Relaxed structures from a DFT study of Bi on P's site at the intrinsic stacking fault on (111) in InP (F-43m)

They can include metastable forms, forms that only their symmetry keeps from distorting, and reference structures, such as a clean host or a free molecule. Many lattices were held, and may come from another functional. Learned potentials proposed many of the starting structures, and made any amorphous part.

A periodic cell with the fault and a point defect at one site (1 Bi, 96 In and 95 P atoms), relaxed in r2SCAN:
192
Lattice="12.6145 -7.283 0 0 14.566 0 0 0 27.4822" pbc="T T T"
P 6.296 -3.635 2.554
P 10.511 -3.641 2.558
P 0.001 0 2.559
P 4.206 0.002 2.558
P 8.41 0 2.569
P 2.105 3.642 2.558
P 6.319 3.648 2.555
P 10.513 3.64 2.558
P 0.001 7.27 2.554
P 4.205 7.283 2.569
P 8.409 7.284 2.558
P 2.102 10.923 2.558
In 8.399 -4.849 3.396
In 2.105 -1.215 3.411
In 6.305 -1.211 3.422
In 10.512 -1.217 3.422
In 0.001 2.43 3.411
In 4.217 2.434 3.397
In 8.414 2.429 3.422
In 2.104 6.066 3.422
In 6.311 6.072 3.422
In 10.511 6.068 3.411
In 0.001 9.698 3.396
In 4.202 9.712 3.422
P 8.386 -4.842 5.965
P 2.104 -1.214 5.983
P 6.303 -1.21 5.997
P 10.512 -1.22 5.997
P 0.001 2.429 5.983
P 4.229 2.441 5.965
P 8.416 2.43 5.997
P 2.104 6.063 5.997
P 6.313 6.073 5.997
P 10.512 6.069 5.983
P 0 9.683 5.965
P 4.2 9.713 5.997
In 10.487 -6.054 6.799
In 2.129 1.229 6.799
In 0.001 12.108 6.799
In 4.201 -2.425 6.856
In 8.404 -2.426 6.851
In 6.312 1.219 6.851
In 10.514 1.208 6.851
In 0.001 4.851 6.856
In 4.211 4.857 6.851
In 8.415 4.858 6.856
In 2.101 8.491 6.851
In 6.304 8.501 6.851
P 10.475 -6.048 9.362
P 4.2 -2.425 9.433
P 8.403 -2.429 9.425
P 2.14 1.235 9.362
P 6.309 1.22 9.425
P 10.517 1.209 9.425
P 0 4.849 9.433
P 4.212 4.854 9.425
P 8.416 4.859 9.433
P 2.098 8.492 9.425
P 6.306 8.503 9.425
P 0 12.095 9.362
In 0.001 0 10.041
In 6.302 -3.638 10.297
In 10.506 -3.643 10.288
In 4.207 0.006 10.289
In 8.41 0 10.28
In 2.109 3.64 10.289
In 6.314 3.645 10.298
In 10.517 3.637 10.288
In 0 7.276 10.298
In 4.205 7.283 10.28
In 8.408 7.289 10.288
In 2.098 10.92 10.288
P 6.293 -3.635 12.879
P 10.477 -3.587 12.872
P 4.271 0.003 12.872
P 8.409 -0.001 12.858
P 6.321 3.649 12.879
P 10.482 3.581 12.872
P 2.138 3.696 12.872
P 0 7.267 12.88
P 4.205 7.282 12.858
P 8.344 7.286 12.872
P 2.133 10.865 12.872
Bi -0.001 14.564 12.856
In 4.193 -2.422 13.748
In 8.378 -2.401 13.741
In 6.347 1.226 13.741
In 10.502 1.171 13.741
In 0 4.841 13.748
In 4.236 4.882 13.741
In 8.421 4.861 13.748
In 2.112 8.455 13.741
In 6.266 8.508 13.741
In 10.327 -5.963 13.813
In 2.286 1.319 13.812
In 0 11.922 13.814
P 4.198 -2.424 16.329
P 8.403 -2.424 16.323
P 6.316 1.217 16.323
P 10.512 1.204 16.323
P 0.001 4.847 16.329
P 4.213 4.859 16.323
P 8.417 4.859 16.329
P 2.103 8.487 16.323
P 6.3 8.5 16.323
P 10.478 -6.05 16.375
P 2.137 1.233 16.375
P 0 12.098 16.375
In 0.001 0 17.135
In 6.303 -3.639 17.18
In 10.503 -3.622 17.206
In 4.227 -0.002 17.206
In 8.41 -0.001 17.186
In 6.313 3.644 17.18
In 10.5 3.622 17.206
In 2.113 3.661 17.206
In 0.001 7.277 17.18
In 4.205 7.282 17.186
In 8.388 7.281 17.206
In 2.116 10.905 17.206
P 0 -0.001 19.722
P 6.308 -3.642 19.755
P 10.511 -3.633 19.774
P 4.214 -0.004 19.774
P 8.41 -0.001 19.76
P 2.104 3.65 19.774
P 6.307 3.641 19.755
P 10.505 3.635 19.774
P 0 7.283 19.755
P 4.205 7.282 19.76
P 8.401 7.279 19.774
P 2.11 10.918 19.774
In 8.408 -4.855 20.616
In 2.097 -1.211 20.604
In 6.314 -1.219 20.622
In 10.514 -1.206 20.622
In 0 2.42 20.604
In 4.207 2.428 20.616
In 8.402 2.424 20.623
In 2.102 6.077 20.622
In 6.301 6.064 20.622
In 10.518 6.072 20.604
In 0.001 9.708 20.616
In 4.213 9.707 20.623
P 8.409 -4.855 23.19
P 2.099 -1.212 23.179
P 6.31 -1.215 23.193
P 10.512 -1.212 23.193
P 0 2.423 23.179
P 4.206 2.428 23.19
P 8.408 2.426 23.193
P 2.103 6.071 23.193
P 6.305 6.068 23.193
P 10.516 6.071 23.179
P 0 9.709 23.19
P 4.207 9.709 23.193
In 10.513 -6.07 24.039
In 4.202 -2.426 24.036
In 8.412 -2.428 24.047
In 2.103 1.213 24.039
In 6.307 1.212 24.048
In 10.512 1.215 24.048
In 0.001 4.85 24.036
In 4.204 4.855 24.048
In 8.414 4.857 24.036
In 2.103 8.498 24.048
In 6.309 8.495 24.048
In 0.001 12.138 24.04
P 10.513 -6.069 26.613
P 4.201 -2.425 26.608
P 8.409 -2.427 26.619
P 2.103 1.214 26.613
P 6.309 1.214 26.62
P 10.512 1.213 26.62
P 0.001 4.85 26.608
P 4.206 4.856 26.62
P 8.415 4.858 26.608
P 2.103 8.495 26.62
P 6.307 8.497 26.62
P 0.001 12.138 26.613
In 6.302 -3.638 27.465
In 10.513 -3.642 27.468
In 0.001 0 27.468
In 4.205 0 27.468
In 8.41 0 27.477
In 2.103 3.641 27.468
In 6.314 3.645 27.465
In 10.513 3.642 27.468
In 0.001 7.276 27.465
In 4.206 7.283 27.477
In 8.411 7.283 27.468
In 2.103 10.925 27.468

A periodic cell with the fault and a point defect at one site (1 Bi, 96 In and 95 P atoms), relaxed in r2SCAN:
192
Lattice="12.6145 -7.283 0 0 14.566 0 0 0 27.4822" pbc="T T T"
In 10.515 -3.645 0.002
In 6.302 3.638 0.002
In 2.101 10.928 0.002
P 6.305 -3.642 2.563
P 10.513 -3.643 2.573
P 0 0 2.566
P 4.205 0 2.566
P 8.408 0.001 2.563
P 2.102 3.641 2.566
P 6.306 3.64 2.573
P 10.514 3.641 2.563
P -0.001 7.28 2.563
P 4.205 7.28 2.563
P 8.411 7.284 2.563
P 2.102 10.925 2.573
In 8.406 -4.854 3.418
In 2.102 -1.212 3.423
In 6.308 -1.214 3.42
In 10.509 -1.212 3.418
In 0.002 2.426 3.423
In 4.203 2.426 3.423
In 8.413 2.429 3.418
In 2.102 6.069 3.42
In 6.31 6.071 3.418
In 10.512 6.068 3.42
In -0.001 9.707 3.418
In 4.205 9.707 3.418
P 8.404 -4.851 5.99
P 2.104 -1.212 5.995
P 6.308 -1.213 5.994
P 10.507 -1.21 5.99
P 0.002 2.428 5.995
P 4.205 2.428 5.995
P 8.417 2.432 5.99
P 2.104 6.069 5.994
P 6.315 6.074 5.99
P 10.513 6.07 5.994
P 0.001 9.704 5.99
P 4.206 9.704 5.99
In 10.507 -6.064 6.838
In 12.609 -2.424 6.838
In 6.315 1.219 6.838
In 4.213 4.859 6.838
In 0.002 12.131 6.838
In 4.205 12.131 6.838
In 8.41 -2.426 6.853
In 2.104 1.214 6.857
In 10.514 1.214 6.854
In 8.412 4.857 6.852
In 2.103 8.496 6.853
In 6.308 8.498 6.854
P 10.499 -6.06 9.408
P 8.414 -2.427 9.427
P 12.603 -2.416 9.408
P 2.105 1.216 9.43
P 6.324 1.222 9.408
P 10.514 1.216 9.427
P 4.221 4.866 9.408
P 8.41 4.856 9.427
P 2.104 8.501 9.427
P 6.309 8.498 9.427
P 0.001 12.123 9.408
P 4.209 12.123 9.408
In 4.231 -0.013 10.238
In 2.104 3.671 10.238
In 12.593 7.271 10.236
In 6.313 -3.641 10.288
In 10.516 -3.641 10.291
In 8.414 -0.001 10.287
In 6.307 3.642 10.291
In 10.511 3.642 10.287
In 0.003 7.288 10.288
In 4.206 7.288 10.287
In 8.41 7.282 10.287
In 2.105 10.929 10.291
P 4.243 -0.02 12.807
P 2.104 3.685 12.807
P 12.579 7.263 12.806
P 6.313 -3.641 12.868
P 10.52 -3.643 12.874
P 8.414 -0.002 12.867
P 6.303 3.639 12.875
P 10.509 3.643 12.867
P 0.004 7.289 12.868
P 4.204 7.288 12.867
P 8.409 7.28 12.867
P 2.104 10.933 12.874
In 2.103 1.214 13.49
In 4.213 -2.424 13.731
In 8.415 -2.429 13.733
In 6.31 1.208 13.73
In 10.513 1.215 13.725
In 0.006 4.861 13.731
In 4.201 4.861 13.73
In 8.406 4.854 13.733
In 12.609 4.859 13.73
In 2.104 8.503 13.733
In 6.309 8.498 13.725
In 10.512 8.491 13.73
P 8.424 -2.435 16.314
P 12.588 -2.368 16.314
Bi 2.104 1.215 16.307
P 6.374 1.209 16.314
P 10.512 1.214 16.304
P 8.397 4.848 16.314
P 12.578 4.802 16.314
P 4.234 4.915 16.314
P 2.103 8.513 16.314
P 6.307 8.498 16.304
P 10.447 8.492 16.314
P 4.243 12.086 16.314
In 10.524 -3.647 17.176
In 8.45 -0.016 17.179
In 12.609 0.044 17.178
In 6.298 3.636 17.177
In 10.479 3.616 17.178
In 4.211 7.326 17.178
In 8.37 7.268 17.178
In 2.103 10.938 17.176
In 6.342 10.899 17.178
In 4.391 -0.105 17.258
In 2.104 3.856 17.258
In 12.431 7.177 17.257
P 2.101 10.923 19.75
P 6.316 -3.644 19.756
P 10.511 -3.642 19.75
P 4.239 -0.021 19.814
P 8.415 -0.008 19.755
P 6.306 3.641 19.751
P 10.501 3.639 19.755
P 2.101 3.681 19.814
P 0.002 7.292 19.755
P 4.201 7.292 19.755
P 8.402 7.275 19.755
P 12.579 7.262 19.813
In 12.608 -4.853 20.612
In 10.52 -1.214 20.612
In 4.209 2.43 20.612
In 8.405 2.419 20.612
In 12.609 2.434 20.612
In 6.298 6.069 20.612
In 4.209 9.717 20.612
In 8.412 9.702 20.612
In 2.102 13.345 20.612
In 6.337 -1.232 20.657
In 2.102 6.104 20.657
In 10.481 6.051 20.657
P 12.612 -4.857 23.188
P 6.32 -1.224 23.221
P 10.515 -1.217 23.187
P 4.203 2.426 23.189
P 8.405 2.423 23.187
P 12.612 2.43 23.187
P 2.1 6.084 23.221
P 6.301 6.066 23.187
P 10.496 6.059 23.221
P 4.204 9.713 23.187
P 8.411 9.706 23.187
P 2.1 13.35 23.188
In 12.613 -2.431 24.049
In 2.101 1.212 24.044
In 6.305 1.212 24.049
In 10.51 1.212 24.041
In 4.203 4.853 24.049
In 6.306 8.495 24.042
In 10.511 8.496 24.049
In -0.001 12.137 24.049
In 4.202 12.137 24.049
In 8.423 -2.438 24.058
In 8.393 4.845 24.058
In 2.101 8.513 24.058
P 10.512 -6.069 26.622
P 8.415 -2.433 26.629
P 12.613 -2.431 26.622
P 2.101 1.212 26.618
P 6.305 1.213 26.622
P 10.511 1.212 26.615
P 4.204 4.853 26.622
P 8.402 4.85 26.629
P 2.101 8.502 26.629
P 6.306 8.495 26.615
P 0 12.137 26.622
P 4.202 12.137 26.622
In 4.203 -0.001 27.475
In 8.409 -0.001 27.472
In 12.613 -0.001 27.472
In 2.102 3.639 27.475
In 10.511 3.64 27.472
In 4.204 7.282 27.472
In 8.408 7.282 27.472
In 6.306 10.923 27.472
In -0.001 14.565 27.475

A periodic cell with the fault and a point defect at one site (1 Bi, 96 In and 95 P atoms), relaxed in r2SCAN:
192
Lattice="12.6145 -7.283 0 0 14.566 0 0 0 27.4822" pbc="T T T"
P 10.489 -3.628 2.531
P 6.33 3.655 2.531
P 2.102 10.897 2.531
P 0 0 2.551
P 4.206 -0.001 2.552
P 8.406 0.003 2.562
P 2.103 3.642 2.552
P 10.517 3.643 2.562
P -0.001 7.278 2.562
P 4.206 7.278 2.562
P 8.413 7.286 2.562
P 6.303 10.925 2.562
In 8.407 -4.852 3.417
In 12.588 -4.84 3.369
In 6.306 -1.213 3.419
In 10.508 -1.213 3.417
In 4.232 2.443 3.37
In 8.413 2.431 3.417
In 2.103 6.067 3.419
In 6.312 6.07 3.417
In 10.515 6.071 3.419
In 0.002 9.706 3.417
In 4.204 9.706 3.417
In 2.103 13.321 3.369
P 12.576 -4.832 5.934
P 4.245 2.451 5.934
P 2.103 13.307 5.934
P 8.411 -4.854 5.992
P 6.312 -1.217 5.996
P 10.511 -1.215 5.992
P 8.409 2.43 5.992
P 2.102 6.074 5.996
P 6.309 6.067 5.992
P 10.508 6.067 5.996
P 0.002 9.711 5.992
P 4.203 9.71 5.992
In 2.104 1.214 6.605
In 10.512 1.214 6.842
In 6.308 8.497 6.842
In 4.211 -2.427 6.853
In 8.414 -2.43 6.861
In 6.31 1.208 6.852
In 0.004 4.86 6.853
In 4.201 4.86 6.852
In 8.406 4.853 6.861
In 12.61 4.857 6.852
In 2.103 8.502 6.861
In 10.511 8.492 6.852
P 8.422 -2.434 9.437
P 12.582 -2.371 9.43
Bi 2.101 1.214 9.414
P 6.373 1.215 9.43
P 10.512 1.214 9.415
P 8.399 4.85 9.437
P 12.583 4.798 9.43
P 4.24 4.912 9.43
P 2.103 8.511 9.437
P 6.307 8.498 9.415
P 10.447 8.499 9.43
P 4.237 12.082 9.43
In 10.521 -3.645 10.311
In 8.449 -0.011 10.299
In 12.605 0.04 10.299
In 6.301 3.638 10.31
In 10.483 3.613 10.299
In 4.215 7.323 10.299
In 8.37 7.273 10.299
In 2.103 10.934 10.311
In 6.338 10.897 10.3
In 4.39 -0.105 10.367
In 2.104 3.856 10.368
In 12.428 7.175 10.37
P 6.314 -3.645 12.882
P 10.518 -3.644 12.89
P 4.24 -0.02 12.931
P 8.417 -0.003 12.882
P 6.302 3.639 12.89
P 10.506 3.638 12.881
P 2.103 3.682 12.931
P 0 7.291 12.882
P 4.206 7.291 12.882
P 8.403 7.28 12.881
P 12.58 7.263 12.932
P 2.103 10.931 12.89
In 8.413 -2.429 13.744
In 2.103 1.214 13.694
In 10.512 1.214 13.747
In 8.407 4.854 13.744
In 2.103 8.501 13.744
In 6.308 8.497 13.747
In 12.602 -2.411 13.769
In 6.328 1.217 13.77
In 12.606 4.836 13.77
In 4.218 4.872 13.77
In 10.491 8.5 13.77
In 4.213 12.119 13.769
P 10.505 -6.064 16.344
P 8.408 -2.426 16.325
P 12.607 -2.423 16.343
P 2.103 1.214 16.288
P 6.315 1.219 16.343
P 10.512 1.214 16.326
P 4.213 4.86 16.343
P 8.412 4.857 16.325
P 2.103 8.495 16.325
P 6.307 8.497 16.326
P 0 12.13 16.343
P 4.204 12.13 16.343
In 6.311 -3.644 17.186
In 10.505 -3.637 17.193
In 0.006 0.004 17.167
In 4.199 0.004 17.167
In 8.415 -0.001 17.187
In 2.103 3.635 17.167
In 6.315 3.646 17.193
In 10.508 3.639 17.187
In -0.001 7.288 17.186
In 4.206 7.288 17.187
In 8.405 7.281 17.187
In 2.103 10.916 17.193
P 0.003 0.002 19.742
P 4.201 0.002 19.743
P 2.102 3.637 19.743
P 6.308 -3.643 19.758
P 10.51 -3.641 19.763
P 8.411 0 19.758
P 6.309 3.642 19.764
P 10.511 3.64 19.758
P -0.001 7.284 19.758
P 4.205 7.285 19.758
P 8.408 7.283 19.758
P 2.102 10.922 19.763
In 8.409 -4.856 20.614
In 2.102 -1.211 20.606
In 6.303 -1.211 20.601
In 10.513 -1.213 20.615
In 0.002 2.426 20.606
In 4.203 2.427 20.606
In 8.41 2.427 20.615
In 2.102 6.064 20.601
In 6.307 6.07 20.615
In 10.516 6.072 20.601
In -0.001 9.71 20.614
In 4.206 9.711 20.615
P 8.408 -4.855 23.186
P 2.102 -1.213 23.18
P 6.303 -1.212 23.174
P 10.511 -1.213 23.187
P 0.001 2.427 23.18
P 4.204 2.427 23.18
P 8.411 2.428 23.187
P 2.102 6.064 23.174
P 6.308 6.07 23.187
P 10.516 6.071 23.174
P -0.001 9.709 23.187
P 4.206 9.709 23.187
In 10.512 -6.069 24.034
In 4.204 -2.427 24.035
In 8.404 -2.424 24.031
In 2.103 1.214 24.038
In 6.307 1.213 24.034
In 10.512 1.214 24.044
In 0 4.854 24.034
In 4.204 4.855 24.034
In 8.416 4.859 24.032
In 2.103 8.49 24.031
In 6.307 8.496 24.044
In 0 12.138 24.034
P 10.511 -6.068 26.606
P 8.398 -2.421 26.603
P 2.103 1.214 26.611
P 6.308 1.214 26.607
P 10.512 1.214 26.618
P -0.001 4.855 26.607
P 4.206 4.855 26.607
P 8.421 4.862 26.603
P 2.103 8.483 26.603
P 6.307 8.497 26.618
P 0.001 12.137 26.606
P 4.204 12.137 26.607
In 10.501 -3.635 27.445
In 6.318 3.647 27.445
In 2.102 10.912 27.445
In 6.305 -3.641 27.47
In 4.207 -0.001 27.462
In 8.408 0.002 27.47
In 2.102 3.644 27.462
In 10.515 3.642 27.47
In -0.001 7.28 27.47
In 4.206 7.28 27.47
In 8.412 7.285 27.47
In 12.613 7.282 27.461

A periodic cell with the fault and a point defect at one site (1 Bi, 96 In and 95 P atoms), relaxed in r2SCAN:
192
Lattice="12.6145 -7.283 0 0 14.566 0 0 0 27.4822" pbc="T T T"
P 6.319 -3.647 2.565
P 10.481 -3.584 2.564
Bi -0.001 0.001 2.563
P 4.27 0 2.564
P 8.409 0.001 2.551
P 6.296 3.636 2.565
P 10.479 3.585 2.563
P 2.135 3.699 2.563
P 0 7.296 2.565
P 4.204 7.284 2.551
P 8.344 7.283 2.563
P 2.136 10.869 2.564
In 8.417 -4.859 3.432
In 6.347 -1.227 3.429
In 10.504 -1.172 3.428
In 4.199 2.424 3.432
In 8.378 2.401 3.428
In 2.11 6.111 3.429
In 6.268 6.057 3.428
In 0.001 9.719 3.432
In 4.237 9.685 3.429
In 2.288 -1.32 3.504
In 0.001 2.646 3.505
In 10.324 5.961 3.505
P 8.409 -4.854 6.005
P 6.314 -1.22 6.006
P 10.515 -1.205 6.006
P 4.206 2.429 6.005
P 8.401 2.427 6.006
P 2.1 6.078 6.006
P 6.302 6.063 6.006
P 0 9.71 6.005
P 4.214 9.71 6.006
P 2.138 -1.234 6.063
P 0 2.469 6.063
P 10.477 6.049 6.063
In 10.508 -6.066 6.861
In 4.235 -2.444 6.907
In 8.418 -2.425 6.864
In 2.108 1.217 6.862
In 6.306 1.207 6.864
In 10.507 1.22 6.864
In 8.381 4.839 6.907
In 0.001 4.89 6.908
In 4.198 4.858 6.864
In 2.108 8.503 6.864
In 6.31 8.49 6.864
In 0.001 12.134 6.862
P 10.512 -6.068 9.438
P 8.413 -2.427 9.439
P 2.103 1.215 9.438
P 6.305 1.212 9.439
P 10.511 1.218 9.438
P 4.202 4.856 9.439
P 2.104 8.501 9.438
P 6.31 8.495 9.439
P 0 12.139 9.438
P 4.219 -2.435 9.471
P 8.396 4.848 9.471
P 0 4.872 9.471
In 6.322 -3.649 10.314
In 10.512 -3.642 10.303
In 0.001 0.001 10.298
In 4.204 0.001 10.303
In 8.41 0.001 10.299
In 2.103 3.642 10.303
In 6.293 3.634 10.314
In 10.513 3.642 10.303
In 0 7.301 10.314
In 4.205 7.284 10.299
In 8.411 7.284 10.303
In 2.102 10.926 10.303
P 6.312 -3.644 12.889
P 10.511 -3.642 12.881
P 0 0.001 12.878
P 4.204 0.002 12.881
P 8.409 0.001 12.879
P 2.103 3.641 12.881
P 6.302 3.639 12.889
P 10.513 3.642 12.881
P 0 7.289 12.889
P 4.205 7.284 12.879
P 8.41 7.285 12.881
P 2.101 10.925 12.881
In 10.513 -6.069 13.74
In 4.205 -2.427 13.732
In 8.412 -2.425 13.742
In 2.101 1.214 13.739
In 6.307 1.211 13.742
In 10.509 1.216 13.743
In 0 4.856 13.732
In 4.202 4.858 13.743
In 8.409 4.856 13.732
In 2.105 8.499 13.742
In 6.307 8.494 13.742
In 0 12.14 13.74
P 10.513 -6.069 16.318
P 4.202 -2.425 16.31
P 8.41 -2.425 16.32
P 2.102 1.214 16.318
P 6.309 1.214 16.32
P 10.511 1.214 16.32
P 0 4.853 16.31
P 4.205 4.858 16.32
P 8.412 4.858 16.31
P 2.104 8.497 16.32
P 6.306 8.497 16.32
P 0 12.14 16.318
In 6.303 -3.638 17.165
In 10.513 -3.64 17.168
In 0 0.001 17.172
In 4.205 0 17.168
In 8.41 0.001 17.176
In 2.102 3.643 17.168
In 6.312 3.645 17.165
In 10.511 3.643 17.168
In 0 7.279 17.165
In 4.205 7.284 17.176
In 8.41 7.283 17.168
In 2.103 10.926 17.168
P 6.297 -3.635 19.736
P 10.511 -3.64 19.74
P 0 0.001 19.745
P 4.206 0.002 19.74
P 8.41 0.001 19.749
P 2.103 3.643 19.74
P 6.317 3.648 19.736
P 10.512 3.641 19.74
P 0 7.272 19.736
P 4.205 7.284 19.749
P 8.408 7.285 19.74
P 2.102 10.924 19.74
In 8.4 -4.849 20.579
In 2.105 -1.214 20.594
In 6.306 -1.211 20.602
In 10.511 -1.215 20.602
In 0 2.431 20.594
In 4.215 2.434 20.579
In 8.412 2.429 20.602
In 2.103 6.068 20.602
In 6.309 6.072 20.602
In 10.51 6.069 20.594
In 0 9.7 20.579
In 4.203 9.712 20.602
P 8.387 -4.841 23.148
P 4.227 2.442 23.148
P 0 9.686 23.148
P 2.103 -1.213 23.167
P 6.304 -1.21 23.177
P 10.511 -1.217 23.177
P 0 2.429 23.167
P 8.413 2.43 23.177
P 2.103 6.067 23.177
P 6.31 6.073 23.177
P 10.511 6.07 23.167
P 4.201 9.713 23.177
In 10.486 -6.053 23.987
In 4.202 -2.425 24.032
In 8.406 -2.425 24.032
In 2.128 1.23 23.987
In 6.31 1.218 24.032
In 10.513 1.211 24.032
In 0 4.854 24.032
In 4.208 4.858 24.032
In 8.412 4.858 24.032
In 2.101 8.494 24.032
In 6.304 8.5 24.032
In 0 12.11 23.987
P 10.475 -6.047 26.551
P 4.208 -2.429 26.609
P 8.409 -2.428 26.607
P 2.14 1.237 26.552
P 6.306 1.216 26.607
P 10.513 1.215 26.607
P 0 4.861 26.609
P 4.205 4.855 26.607
P 8.406 4.854 26.609
P 2.101 8.499 26.607
P 6.308 8.499 26.607
P 0 12.096 26.552
In 0.001 0.001 27.234
In 6.31 -3.642 27.471
In 10.517 -3.637 27.467
In 4.206 -0.005 27.467
In 8.41 0.001 27.458
In 2.098 3.647 27.467
In 6.304 3.641 27.471
In 10.506 3.644 27.467
In 0 7.288 27.472
In 4.205 7.284 27.458
In 8.409 7.278 27.467
In 2.108 10.927 27.468

A periodic cell with the fault and a point defect at one site (1 Bi, 96 In and 95 P atoms), relaxed in r2SCAN:
192
Lattice="12.6145 -7.283 0 0 14.566 0 0 0 27.4822" pbc="T T T"
In 10.521 -3.645 -0.002
In 6.301 3.638 -0.001
In 2.104 10.934 -0.002
In 4.391 -0.106 0.071
In 2.104 3.859 0.072
In 12.426 7.174 0.071
P 6.317 -3.642 2.573
P 10.512 -3.64 2.571
P 4.241 -0.02 2.63
P 8.416 -0.006 2.573
P 6.308 3.643 2.571
P 10.504 3.641 2.573
P 2.103 3.683 2.63
P 0.004 7.292 2.573
P 4.202 7.292 2.573
P 8.405 7.277 2.573
P 12.58 7.263 2.629
P 2.103 10.924 2.571
In 12.611 -4.852 3.428
In 10.521 -1.211 3.43
In 4.21 2.431 3.429
In 8.408 2.421 3.43
In 12.61 2.434 3.43
In 6.3 6.072 3.43
In 4.211 9.717 3.43
In 8.413 9.704 3.43
In 2.104 13.348 3.428
In 6.337 -1.23 3.475
In 2.103 6.104 3.476
In 10.484 6.053 3.476
P 8.414 -4.858 6.005
P 2.103 -1.214 6.006
P 6.322 -1.221 6.04
P 10.517 -1.214 6.005
P 0 2.429 6.006
P 4.206 2.428 6.006
P 8.407 2.425 6.005
P 2.103 6.086 6.04
P 6.304 6.069 6.005
P 10.499 6.062 6.04
P 0 9.716 6.005
P 4.207 9.715 6.005
In 10.514 -6.068 6.867
In 4.205 -2.426 6.867
In 8.425 -2.436 6.877
In 2.103 1.214 6.861
In 6.307 1.215 6.867
In 10.513 1.215 6.859
In 8.396 4.847 6.876
In 0.001 4.855 6.867
In 4.206 4.855 6.867
In 2.103 8.515 6.877
In 6.308 8.498 6.859
In 0.002 12.14 6.867
P 10.513 -6.068 9.44
P 4.204 -2.427 9.439
P 8.415 -2.43 9.446
P 2.103 1.214 9.435
P 6.307 1.215 9.439
P 10.512 1.214 9.432
P 0 4.855 9.44
P 4.206 4.855 9.439
P 8.405 4.852 9.446
P 2.103 8.503 9.446
P 6.308 8.497 9.432
P 0.002 12.139 9.44
In 6.307 -3.643 10.294
In 10.516 -3.643 10.306
In 0.001 0.001 10.297
In 4.205 0.001 10.296
In 8.411 0.001 10.294
In 2.103 3.641 10.296
In 6.304 3.64 10.305
In 10.513 3.641 10.294
In -0.001 7.284 10.294
In 4.207 7.284 10.294
In 8.409 7.284 10.294
In 2.103 10.929 10.306
P 10.512 -3.641 12.882
P 0 0 12.875
P 4.204 0 12.875
P 8.411 0.002 12.872
P 12.612 0 12.872
P 2.102 3.641 12.875
P 6.307 3.642 12.881
P 10.513 3.64 12.872
P 4.207 7.283 12.872
P 8.408 7.285 12.872
P 2.102 10.924 12.882
P 6.306 10.922 12.872
In 4.206 -2.427 13.732
In 8.405 -2.425 13.727
In 2.102 1.214 13.734
In 6.308 1.212 13.732
In 10.512 1.214 13.736
In 0.001 4.857 13.732
In 4.203 4.857 13.732
In 8.413 4.858 13.727
In 12.612 4.856 13.732
In 2.102 8.492 13.727
In 6.307 8.497 13.736
In 10.511 8.495 13.732
P 10.511 -6.068 16.31
P 4.205 -2.429 16.31
P 8.399 -2.422 16.304
P 12.613 -2.427 16.31
P 2.102 1.214 16.313
P 6.308 1.215 16.31
P 10.512 1.214 16.315
P 4.206 4.856 16.31
P 8.42 4.861 16.305
P 2.102 8.485 16.305
P 6.307 8.497 16.315
P 0 12.137 16.31
In 10.502 -3.635 17.146
In 6.317 3.648 17.147
In 2.102 10.913 17.146
In 6.305 -3.641 17.169
In 4.207 -0.001 17.161
In 8.409 0.002 17.169
In 2.102 3.644 17.161
In 10.514 3.642 17.169
In -0.001 7.282 17.169
In 4.206 7.282 17.169
In 8.411 7.285 17.169
In 12.612 7.282 17.162
P 10.489 -3.629 19.714
P 0 0 19.734
P 4.205 0 19.733
P 8.407 0.003 19.743
P 12.613 -0.004 19.743
P 2.102 3.642 19.734
P 10.515 3.642 19.743
P 6.329 3.654 19.715
P 4.206 7.279 19.743
P 8.412 7.286 19.743
P 2.102 10.899 19.715
P 6.303 10.925 19.743
In 8.406 -4.853 20.599
In 12.588 -4.84 20.553
In 6.305 -1.212 20.598
In 10.508 -1.212 20.599
In 4.229 2.442 20.553
In 8.412 2.431 20.599
In 2.102 6.067 20.598
In 6.311 6.07 20.599
In 10.514 6.071 20.598
In 0 9.707 20.599
In 4.203 9.707 20.599
In 2.102 13.322 20.554
P 12.577 -4.834 23.118
P 4.242 2.45 23.118
P 2.102 13.309 23.119
P 8.411 -4.854 23.174
P 6.311 -1.216 23.175
P 10.512 -1.215 23.174
P 8.408 2.429 23.174
P 2.102 6.074 23.175
P 6.307 6.068 23.174
P 10.508 6.067 23.175
P 0.001 9.711 23.174
P 4.204 9.712 23.174
In 2.103 1.215 23.801
In 4.211 -2.425 24.034
In 8.414 -2.429 24.038
In 6.309 1.208 24.034
In 10.512 1.214 24.026
In 0.005 4.859 24.033
In 4.2 4.86 24.033
In 8.406 4.854 24.038
In 12.608 4.858 24.033
In 2.103 8.501 24.038
In 6.307 8.497 24.026
In 10.511 8.491 24.033
P 8.422 -2.434 26.613
P 12.584 -2.369 26.612
Bi 2.101 1.215 26.612
P 6.373 1.214 26.612
P 10.512 1.214 26.601
P 8.399 4.85 26.614
P 12.581 4.799 26.612
P 4.237 4.913 26.612
P 2.103 8.511 26.613
P 6.307 8.498 26.601
P 10.447 8.496 26.612
P 4.24 12.084 26.612
In 8.449 -0.014 27.478
In 12.608 0.042 27.478
In 10.481 3.615 27.478
In 4.212 7.325 27.478
In 8.37 7.27 27.478
In 6.34 10.899 27.478
